Relaxed surfaces of Ba5Sb2P (C2/c)

Miller indices refer to the conventional cell with roughly a = 18.9 Å, b = 8.1 Å, c = 9.2 Å, beta = 94.4°. A slab's termination, or an adsorbate's site, needn't be the most stable one. Unless it was free, the lattice is the bulk crystal's, which may come from another functional.

A (31-1) slab (30 Ba, 6 P and 12 Sb atoms, net moment 2.2 μB), relaxed in r2SCAN+rVV10 with the first 18 atoms held:
48
Lattice="12.1622 0 0 3.6928 12.6683 0 0 0 29.3046" pbc="T T F"
Ba 11.639 6.144 12.307
Ba 6.44 10.942 12.59
Ba 11.037 1.793 12.783
Ba 4.216 7.18 13.414
Ba 7.503 4.112 13.703
Ba 10.336 9.888 13.886
Sb 7.523 7.821 14.438
Sb 7.985 0.423 14.547
P 4.52 4.272 14.652
P 10.601 4.272 14.652
Sb 13.216 8.12 14.758
Sb 1.517 0.722 14.866
Ba 14.558 11.323 15.419
Ba 1.536 4.431 15.602
Ba 4.824 1.363 15.891
Ba 10.165 6.75 16.521
Ba 6.292 10.269 16.714
Ba 9.563 2.399 16.997
Ba 3.843 2.341 8.244
Ba 7.772 10.417 8.55
Ba 9.612 3.176 9.137
Ba 0.635 0.053 9.204
Ba 3.356 6.097 9.361
Sb 13.024 3.673 9.931
P 9.884 0.356 10.182
Sb 6.212 3.974 10.22
Sb 4.801 9.139 10.16
P 3.712 0.16 10.3
Sb 10.272 9.224 10.581
Ba 6.855 0.331 11.047
Ba 7.588 7.135 10.965
Ba 13.629 10.042 11.102
Ba 3.335 2.69 12.195
Ba 5.705 5.853 17.109
Ba 11.266 11.17 18.202
Ba 1.452 1.408 18.339
Ba 14.347 8.212 18.257
Sb 14.623 11.988 18.724
P 5.328 8.383 19.005
Sb 2.827 4.569 19.084
P 11.318 8.187 19.123
Sb 7.932 12.072 19.144
Sb 8.178 4.871 19.374
Ba 5.684 2.446 19.943
Ba 8.404 8.49 20.101
Ba 11.59 5.367 20.167
Ba 4.96 10.794 20.755
Ba 5.197 6.202 21.061

A (31-1) slab (50 Ba, 10 P and 20 Sb atoms, net moment 9.7 μB), relaxed in r2SCAN+rVV10 with the first 18 atoms held:
80
Lattice="12.1622 0 0 3.6928 12.6683 0 0 0 38.1191" pbc="T T F"
Ba 6.292 10.269 16.714
Ba 9.563 2.399 16.997
Ba 5.69 5.918 17.191
Ba 11.031 11.305 17.821
Ba 14.319 8.237 18.11
Ba 1.297 1.345 18.293
Sb 14.338 11.946 18.846
Sb 2.639 4.548 18.954
P 5.254 8.397 19.06
P 11.335 8.397 19.06
Sb 7.87 12.245 19.165
Sb 8.332 4.847 19.273
Ba 5.519 2.78 19.826
Ba 8.352 8.556 20.009
Ba 11.639 5.489 20.298
Ba 4.818 10.875 20.928
Ba 9.415 1.726 21.122
Ba 4.216 6.524 21.405
Ba 3.846 2.334 8.204
Ba 7.789 10.408 8.534
Ba 0.676 0.04 9.239
Ba 9.631 3.235 9.17
Ba 3.383 6.138 9.273
Sb 13.092 3.665 9.893
P 9.925 0.385 10.204
Sb 6.131 4.017 10.196
Sb 4.854 9.153 10.213
P 3.767 0.164 10.27
Sb 10.242 9.298 10.702
Ba 6.901 0.333 11.018
Ba 7.657 7.086 10.989
Ba 13.644 10.06 11.109
Ba 3.389 2.676 12.173
Ba 11.709 6.117 12.173
Ba 6.726 10.88 12.562
Ba 11.126 1.866 12.761
Ba 4.25 7.004 13.274
Ba 7.596 4.072 13.592
Ba 10.406 9.796 14.037
Sb 8.002 0.412 14.467
Sb 7.445 7.774 14.468
P 4.603 4.193 14.7
P 10.688 4.292 14.713
Sb 13.42 8.139 14.67
Sb 1.566 0.574 14.827
Ba 14.525 11.364 15.394
Ba 1.598 4.451 15.603
Ba 4.882 1.314 15.895
Ba 10.131 6.734 16.539
Ba 12.539 10.059 21.58
Ba 1.933 2.811 22.224
Ba 8.91 12.342 22.516
Ba 8.146 5.43 22.725
Sb 5.25 3.552 23.292
Sb 9.251 8.655 23.449
P 11.982 12.501 23.406
P 5.905 12.6 23.419
Sb 10.976 3.713 23.652
Sb 3.063 9.02 23.651
Ba 12.265 6.998 24.082
Ba 11.382 0.053 24.527
Ba 6.258 9.789 24.845
Ba 7.851 2.259 25.358
Ba 3.782 5.913 25.557
Ba 3.427 1.449 25.946
Ba 10.961 10.676 25.946
Ba 9.026 6.734 27.01
Ba 12.077 3.792 27.101
Ba 2.851 9.707 27.13
Sb 12.429 7.495 27.417
P 3.049 3.961 27.849
Sb 0.684 0.108 27.924
P 9.052 3.74 27.915
Sb 5.655 7.64 27.906
Sb 5.886 0.46 28.226
Ba 7.126 10.655 28.846
Ba 9.347 0.89 28.949
Ba 6.14 4.085 28.88
Ba 2.719 6.386 29.585
Ba 2.97 1.791 29.915

A (311) slab (30 Ba, 6 P and 12 Sb atoms, net moment 5.6 μB), relaxed in r2SCAN+rVV10 with the first 16 atoms held:
48
Lattice="12.1622 0 0 -4.5914 13.2249 0 0 0 27.884" pbc="T T F"
Ba 6.44 4.507 12.122
Ba 0.227 9.394 12.24
Ba 2.396 1.688 12.565
Ba 6.44 12.511 12.6
Sb -2.415 11.5 13.264
Sb 3.278 11.187 13.57
Ba 4.38 7.839 13.761
P 1.397 6.893 13.942
P 7.478 6.893 13.942
Ba -1.586 5.947 14.123
Sb -0.484 2.598 14.314
Sb 5.21 2.286 14.62
Ba 8.516 1.275 15.284
Ba 0.398 12.098 15.319
Ba 2.568 4.392 15.644
Ba 8.516 9.279 15.762
Ba -0.214 8.565 7.967
Ba 10.507 0.598 8.136
Ba 7.904 5.988 8.301
Ba 4.318 3.375 8.651
Sb 7.693 2.661 9.087
Sb 1.122 2.24 9.41
P 0.701 10.924 9.53
Ba -2.442 12.029 9.587
P 6.575 11.354 9.744
Ba 3.787 10.015 9.894
Sb 4.809 6.675 10
Sb -1.643 6.758 10.476
Ba 10.433 3.327 11.042
Ba 1.637 5.574 11.079
Ba 6.33 0.225 11.265
Ba 7.828 8.752 11.426
Ba 7.129 5.034 16.458
Ba 1.055 0.336 16.619
Ba 1.157 8.212 16.805
Ba 4.523 10.459 16.842
Sb 4.438 7.028 17.408
Sb -2.015 7.111 17.884
Ba -0.993 3.771 17.99
P 8.381 2.432 18.14
Ba 5.236 1.757 18.297
P 2.093 2.862 18.354
Sb 1.672 11.546 18.474
Sb 7.264 11.125 18.797
Ba -1.524 10.411 19.233
Ba 7.052 7.798 19.583
Ba 4.45 13.188 19.748
Ba 3.008 5.221 19.917

A (11-1) slab (20 Ba, 4 P and 8 Sb atoms, net moment 3.6 μB), relaxed in r2SCAN+rVV10 with the first 12 atoms held:
32
Lattice="10.1074 0 0 3.7575 11.5672 0 0 0 27.2027" pbc="T T F"
Ba 10.251 6.298 11.615
Ba 9.203 10.987 11.923
Sb 5.424 11.076 12.135
Sb 3.779 5.624 12.556
Ba 6.543 7.754 12.592
Ba 12.902 9.153 13.495
Ba 9.532 2.164 13.708
Ba 5.783 3.562 14.611
Sb 8.548 5.692 14.647
Sb 6.902 0.24 15.068
Ba 3.124 0.329 15.28
Ba 2.076 5.019 15.588
Ba 10.091 9.403 8.064
Ba 6.359 10.781 8.75
Sb 5.415 1.141 8.972
Sb 7.45 7.653 9.339
Ba 3.866 7.629 9.687
Ba 6.961 4.192 9.809
Ba 8.914 0.443 9.856
P 9.739 3.325 10.72
P 11.501 9.147 10.693
Ba 2.701 2.723 10.972
Ba 9.626 8.593 16.231
P 0.826 2.17 16.51
P 12.695 7.992 16.483
Ba 13.52 10.874 17.347
Ba 5.366 7.125 17.394
Ba 8.46 3.688 17.516
Sb 4.877 3.664 17.864
Sb 6.912 10.176 18.231
Ba 5.967 0.535 18.453
Ba 2.236 1.914 19.138

A (11-2) slab (30 Ba, 6 P and 12 Sb atoms, net moment 3.9 μB), relaxed in r2SCAN+rVV10 with the first 16 atoms held:
48
Lattice="10.1074 0 0 -3.1331 17.157 0 0 0 27.0148" pbc="T T F"
P 8.271 6.273 11.816
Ba 5.986 8.413 12.348
Sb 2.208 8.568 12.517
Sb -1.019 15.237 12.788
Ba -0.035 11.599 13.099
Ba 3.3 1.396 13.323
Ba 6.324 13.221 13.475
Ba 7.034 3.896 13.645
P 6.392 0.831 13.774
Ba 2.616 14.922 13.902
Ba 3.327 5.597 14.072
Ba 9.484 0.265 14.224
Ba -0.422 7.219 14.448
Sb 0.562 3.581 14.759
Sb 7.443 10.25 15.03
Ba 3.665 10.405 15.199
Ba 2.339 2.698 8.413
Sb 5.931 8.963 8.985
Ba 7.122 12.087 9.063
Ba 7.119 5.15 9.287
P 3.288 0.178 9.424
Ba 3.293 6.993 9.543
Sb 9.149 2.318 9.635
Ba -0.703 8.56 9.926
P -0.103 11.603 9.867
Ba 1.009 14.498 9.893
Ba 3.021 11.002 10.045
Ba -2.741 16.413 9.99
Ba 6.213 0.835 10.543
Sb 4.459 14.127 10.773
Sb 4.301 4.124 11.078
Ba 0.631 4.544 11.476
P 1.48 12.483 15.612
Ba -1.113 14.109 16.059
Sb 5.355 14.844 16.443
Sb 5.364 4.472 16.758
Ba 6.38 0.874 16.857
Ba 6.432 7.794 17.349
Ba 2.545 2.618 17.535
Ba 0.195 10.224 17.529
P -0.551 7.191 17.62
Sb 0.334 16.557 17.745
Ba 8.842 4.276 17.796
Ba 2.512 13.661 18.229
Ba 6.293 11.976 18.31
Ba 2.385 6.762 18.438
Sb 3.64 9.936 18.571
Ba -2.902 16.391 18.991

A (100) slab (40 Ba, 8 P and 16 Sb atoms, net moment 4 μB), relaxed in r2SCAN+rVV10 with the first 36 atoms held:
64
Lattice="8.064 0 0 0 18.2089 0 0 0 34.2978" pbc="T T F"
P 6.048 4.252 12.524
P 2.016 8.804 12.524
P 6.048 13.357 12.524
P 2.016 17.909 12.524
Ba 4.595 1.401 13.057
Ba 3.469 5.953 13.057
Ba 4.595 10.506 13.057
Ba 3.469 15.058 13.057
Sb 2.308 3.453 15.262
Sb 5.756 8.005 15.262
Sb 2.308 12.557 15.262
Sb 5.756 17.109 15.262
Ba 1.004 0.19 15.494
Ba 7.06 4.743 15.494
Ba 1.004 9.295 15.494
Ba 7.06 13.847 15.494
Ba 4.646 1.676 17.149
Ba 3.418 6.228 17.149
Ba 4.646 10.78 17.149
Ba 3.418 15.333 17.149
Ba 1.004 3.161 18.804
Ba 7.06 7.714 18.804
Ba 1.004 12.266 18.804
Ba 7.06 16.818 18.804
Sb 5.756 4.451 19.036
Sb 2.308 9.004 19.036
Sb 5.756 13.556 19.036
Sb 2.308 18.108 19.036
Ba 4.595 1.951 21.241
Ba 3.469 6.503 21.241
Ba 4.595 11.055 21.241
Ba 3.469 15.607 21.241
P 2.016 3.652 21.773
P 6.048 8.204 21.773
P 2.016 12.756 21.773
P 6.048 17.309 21.773
Ba 0.216 2.517 7.812
Ba 7.284 6.98 7.769
Ba 4.786 3.766 9.646
Sb 1.53 5.228 9.628
Ba 2.736 8.59 9.617
Ba 5.332 12.879 9.571
Ba 2.976 17.409 9.578
Sb 6.237 0.64 9.822
Sb 6.12 9.41 9.82
Sb 2.125 14.043 9.962
Ba 7.593 16.155 11.693
Ba 0.536 2.533 11.903
Ba 0.572 11.658 11.865
Ba 7.461 7.087 12.028
Ba 0.603 9.922 22.27
Ba 7.492 5.351 22.433
Ba 7.528 14.475 22.394
Ba 0.471 0.853 22.605
Sb 5.939 2.966 24.336
Sb 1.944 7.599 24.478
Sb 1.827 16.368 24.476
Ba 2.732 4.129 24.726
Ba 5.328 8.419 24.681
Sb 6.534 11.781 24.67
Ba 3.278 13.242 24.652
Ba 5.088 17.808 24.72
Ba 0.78 10.028 26.529
Ba 7.848 14.492 26.486

A (110) slab (20 Ba, 4 P and 8 Sb atoms, net moment 3.8 μB), relaxed in r2SCAN+rVV10 with the first 12 atoms held:
32
Lattice="9.1045 0 0 -0.6002 10.0895 0 0 0 29.4814" pbc="T T F"
Ba 4.743 0.918 12.349
Ba 1.951 7.171 12.385
Sb 4.451 4.685 12.568
Ba 7.714 3.951 13.671
P 8.204 7.078 13.93
Ba 0.19 0.115 14.189
Sb 2.852 9.471 15.292
Ba 3.161 3.149 15.512
Ba 5.353 6.985 15.475
Ba 0.801 6.536 16.507
Sb -0.101 2.84 16.8
Ba 6.228 0.667 17.064
Ba 5.922 0.069 8.234
Ba 3.006 6.025 8.287
Sb 3.642 2.506 8.355
Ba 1.02 9.718 9.052
Sb -0.096 6.265 9.503
Ba 6.434 3.903 9.655
P 3.676 8.544 10.133
Ba 1.591 3.394 10.833
Sb 8.01 1.097 10.962
Ba 6.513 7.617 11.398
P 3.639 5.51 17.639
Ba 1.564 0.163 18.182
Sb 7.376 8.084 18.59
Ba 6.451 4.386 18.772
Sb 4.328 1.377 19.72
Ba 4.117 7.883 19.665
Ba 1.918 3.885 19.764
P 8.266 3.995 21.246
Ba 7.149 1.265 21.565
Ba 8.523 6.887 21.653

A (001) slab (20 Ba, 4 P and 8 Sb atoms, net moment 1.4 μB), relaxed in r2SCAN+rVV10 with the first 16 atoms held:
32
Lattice="8.064 0 0 4.032 9.2683 0 0 0 33.4315" pbc="T T F"
Ba 7.45 0.442 12.443
Ba 3.469 5.645 12.982
Ba 7.06 8.155 14.032
Sb 1.724 2.44 14.093
P 6.048 5.224 14.714
Sb 10.372 8.007 15.335
Ba 5.036 2.292 15.396
Ba 8.627 4.802 16.446
Ba 0.614 0.737 16.985
Ba 4.595 5.94 17.525
Sb 6.34 2.735 18.636
Ba 9.068 8.45 18.575
P 10.08 5.519 19.257
Ba 3.028 2.587 19.938
Sb 5.756 8.302 19.877
Ba 7.501 5.097 20.989
Ba 0.408 0.505 7.944
Ba 4.522 5.233 8.575
Ba 8.972 7.861 9.25
Sb 6.105 2.116 9.832
P 10.097 5.143 10.228
Sb 5.732 7.809 10.673
Ba 2.813 2.11 10.759
Ba 7.496 4.601 11.869
Ba 7.512 1.171 21.472
Ba 3.478 6.141 21.966
Sb 1.862 3.017 23.165
Ba 6.333 8.625 23.412
Sb 9.713 8.596 23.604
P 6.04 5.461 23.794
Ba 4.965 2.728 24.59
Ba 8.734 5.56 25.107

A (221) slab (40 Ba, 8 P and 16 Sb atoms, net moment 7.6 μB), relaxed in r2SCAN+rVV10 with the first 28 atoms held:
64
Lattice="10.1074 0 0 -2.1356 19.7998 0 0 0 29.0407" pbc="T T F"
Sb 2.394 1.307 12.312
Ba 6.172 1.451 12.49
Sb 6.058 4.97 12.463
Ba 4.567 16.304 12.497
Ba 9.693 3.822 12.609
Ba 7.583 12.552 12.621
P 7.66 15.774 12.99
Ba 7.761 7.927 13.37
Ba 7.736 18.997 13.358
Sb 1.289 6.779 13.516
Ba 1.175 10.298 13.489
Ba 0.644 15.245 13.482
Sb 4.953 10.442 13.668
Ba 3.294 3.99 14.355
P 8.457 1.659 14.686
Ba 1.378 19.127 15.018
Sb -0.282 12.676 15.705
Ba 4.027 7.873 15.89
Ba 3.496 12.82 15.883
Sb 3.382 16.339 15.856
Ba 7.042 4.121 16.014
Ba 7.017 15.191 16.002
P 7.119 7.343 16.383
Ba 7.196 10.565 16.751
Ba 5.085 19.295 16.763
Ba 0.634 1.867 16.882
Ba 0.104 6.813 16.875
Sb -1.387 18.147 16.909
Ba 8.893 1.085 8.31
Ba 4.283 15.86 8.263
P -0.768 19.456 8.513
Ba 2.269 2.537 9.165
Ba 6.846 4.958 9.184
Ba -0.004 12.069 9.178
Sb 6.583 13.539 9.241
Ba 6.308 10.13 9.263
Sb 2.733 9.748 9.393
P 9.644 4.065 9.471
Ba 8.247 16.58 9.848
Ba 0.227 7.463 10.021
Sb 1.595 15.077 10.204
Ba 1.563 18.62 10.228
Sb 5.118 18.686 10.245
Ba 3.753 12.499 11.015
P 8.864 10.038 11.206
Ba 4.023 7.677 11.684
Sb 4.44 2.008 17.163
Ba 0.581 15.31 17.645
P 5.901 13.032 18.168
Ba 0.859 10.563 18.368
Sb 9.235 4.364 19.189
Ba 1.663 19.135 19.192
Ba 2.677 4.264 19.279
Ba 6.418 6.789 19.328
Sb 2.903 7.781 19.255
Ba 4.393 15.507 19.35
P 4.71 18.871 19.837
Sb 1.862 13.296 19.999
Ba 6.735 2.155 20.128
Ba 4.574 10.982 20.112
Sb 8.085 9.619 20.175
Ba 8.391 13.043 20.188
Ba 7.605 18.276 20.221
Ba 0.129 7.189 21.158

A (100) slab (20 Ba, 4 P and 8 Sb atoms, net moment 0.8 μB), relaxed in r2SCAN+rVV10 with the first 14 atoms held:
32
Lattice="8.064 0 0 0 9.1045 0 0 0 32.6431" pbc="T T F"
P 6.048 4.252 12.524
P 2.016 8.804 12.524
Ba 4.595 1.401 13.057
Ba 3.469 5.953 13.057
Sb 2.308 3.453 15.262
Sb 5.756 8.005 15.262
Ba 1.004 0.19 15.494
Ba 7.06 4.743 15.494
Ba 4.646 1.676 17.149
Ba 3.418 6.228 17.149
Ba 1.004 3.161 18.804
Ba 7.06 7.714 18.804
Sb 5.756 4.451 19.036
Sb 2.308 9.004 19.036
Ba 0.521 2.557 7.745
Ba 7.543 7.109 7.745
Ba 4.939 3.839 9.603
Ba 3.125 8.391 9.603
Sb 6.449 0.632 9.702
Sb 1.615 5.185 9.702
Ba 0.587 2.564 11.905
Ba 7.477 7.116 11.905
Ba 4.527 1.988 21.308
Ba 3.537 6.54 21.308
P 1.911 3.759 21.657
P 6.153 8.311 21.657
Ba 0.503 0.985 22.579
Ba 7.561 5.537 22.579
Sb 5.952 2.992 24.282
Sb 2.112 7.545 24.282
Ba 2.76 4.187 24.721
Ba 5.304 8.74 24.721

A (001) slab (40 Ba, 8 P and 16 Sb atoms, net moment 4 μB), relaxed in r2SCAN+rVV10 with the first 34 atoms held:
64
Lattice="10.1074 0 0 3.6737 14.7891 0 0 0 33.9707" pbc="T T F"
Ba 10.268 0.739 12.443
Ba 7.051 8.134 12.443
Ba 3.343 6.465 12.982
Ba 10.234 13.86 12.982
Ba 7.078 4.174 14.032
Ba 3.861 11.568 14.032
Sb 9.816 6.787 14.093
Sb 6.599 14.182 14.093
P 3.986 3.932 14.714
P 10.876 11.327 14.714
Sb 8.263 1.078 15.335
Sb 5.047 8.472 15.335
Ba 11.001 3.691 15.396
Ba 7.784 11.086 15.396
Ba 4.628 1.4 16.446
Ba 11.519 8.794 16.446
Ba 7.811 7.126 16.985
Ba 4.594 14.52 16.985
Ba 4.063 5.551 17.525
Ba 10.953 12.945 17.525
Ba 8.149 2.45 18.575
Sb 1.82 2.672 18.636
Ba 4.932 9.845 18.575
Sb 8.711 10.066 18.636
P 5.865 0.353 19.257
P 2.648 7.747 19.257
Sb 6.692 5.428 19.877
Ba 10.471 5.65 19.938
Sb 3.475 12.823 19.877
Ba 7.254 13.044 19.938
Ba 4.45 2.549 20.989
Ba 11.34 9.944 20.989
Ba 0.701 0.975 21.528
Ba 7.592 8.369 21.528
Ba 0.789 0.01 8.113
Ba 10.265 12.68 8.596
Ba 3.466 5.188 8.79
Ba 7.499 2.213 9.329
Ba 4.617 9.755 9.43
Sb 0.94 2.962 9.983
Sb 8.297 9.996 9.967
P 2.491 7.629 10.122
P 5.399 0.149 10.226
Ba 9.731 6.218 10.409
Sb 13.141 12.755 10.635
Sb 6.198 5.04 10.826
Ba 6.771 12.868 10.856
Ba 3.897 2.315 11.924
Ba 11.071 9.781 11.919
Ba 10.745 13.99 21.978
Ba 3.615 6.766 22.131
Ba 4.483 11.903 23.202
Sb 7.205 14.25 23.178
Sb 8.244 2.103 23.332
Sb 10.207 7.145 23.332
Ba 6.859 5.1 23.361
P 3.778 4.052 23.686
P 11.555 11.444 23.774
Sb 5.623 8.752 24.317
Ba 8.569 11.272 24.463
Ba 10.947 4.029 24.652
Ba 5.17 1.754 25.054
Ba 12.292 9.072 25.427
Ba 8.169 7.543 26.24

A (31-1) slab (30 Ba, 6 P and 12 Sb atoms, net moment 2 μB), relaxed in r2SCAN+rVV10 with the first 18 atoms held:
48
Lattice="12.1622 0 0 3.6928 12.6683 0 0 0 28.7387" pbc="T T F"
Ba 4.068 5.851 12.024
Ba 11.031 10.649 12.307
Ba 3.466 1.5 12.5
Ba 8.807 6.887 13.131
Ba 12.094 3.819 13.42
Ba 14.928 9.596 13.603
Sb 12.114 7.528 14.155
Sb 0.415 0.13 14.264
P 3.03 3.979 14.369
P 9.111 3.979 14.369
Sb 5.646 7.827 14.475
Sb 6.108 0.429 14.583
Ba 6.987 11.03 15.136
Ba 6.128 4.138 15.319
Ba 9.415 1.071 15.608
Ba 2.594 6.457 16.238
Ba 10.884 9.977 16.431
Ba 1.992 2.106 16.714
Ba 4.108 6.617 8.039
Ba 12.416 10.003 8.385
Ba 8.702 5.36 8.609
Ba 2.03 2.994 8.71
Ba 5.569 0.421 8.811
Sb 5.599 3.891 9.605
P 2.618 0.175 9.775
Sb 9.524 8.504 9.801
P 12.063 12.433 10.029
Sb 11.129 3.581 10.134
Sb 3.011 8.971 10.209
Ba 11.584 0.051 10.588
Ba 12.396 6.761 10.678
Ba 6.42 9.892 10.726
Ba 8.103 2.414 11.749
Ba 10.12 5.543 16.99
Ba 3.333 10.734 18.013
Ba 5.826 1.196 18.06
Ba 6.638 7.907 18.15
Sb 6.742 11.655 18.53
Sb 7.094 4.376 18.604
P 9.852 8.192 18.709
Sb 12.391 12.122 18.938
P 3.442 7.783 18.964
Sb 12.623 4.067 19.134
Ba 12.653 7.536 19.927
Ba 4.03 4.964 20.029
Ba 9.521 2.598 20.129
Ba 9.499 10.623 20.354
Ba 1.952 1.341 20.7

A (111) slab (20 Ba, 4 P and 8 Sb atoms, net moment 3.8 μB), relaxed in r2SCAN+rVV10 with the first 12 atoms held:
32
Lattice="10.1074 0 0 -2.6762 11.8641 0 0 0 26.7641" pbc="T T F"
Ba -0.414 7.435 11.577
Sb 1.289 10.528 11.601
Sb 2.394 4.94 12.011
Ba 6.172 5.13 12.141
Ba 3.294 8.096 13.201
Ba 6.703 0.391 13.563
Ba -0.235 3.217 13.618
P 9.795 0.024 14.186
P 8.457 5.957 14.186
Ba 7.042 8.696 14.754
Ba 0.104 11.522 14.809
Ba 3.513 3.817 15.171
Ba 7.016 7.198 8.01
Ba 0.212 10.198 8.122
P -0.181 6.934 8.517
P 1.684 1.079 8.68
Ba 0.007 3.647 8.925
Ba 2.87 6.93 9.192
Ba 4.221 11.065 9.497
Ba 3.914 2.146 10.415
Sb 7.621 2.26 10.833
Sb 6.012 8.514 11.009
Ba -2.288 11.603 11.158
Sb 4.382 6.951 16.249
Ba 0.654 6.703 16.304
Sb 5.687 1.386 16.794
Ba 7.247 4.649 16.801
Ba 9.238 0.328 17.146
Sb 0.676 3.316 17.152
Ba 2.807 9.815 17.519
Sb -0.657 9.851 17.662
Ba 2.897 1.238 18.762
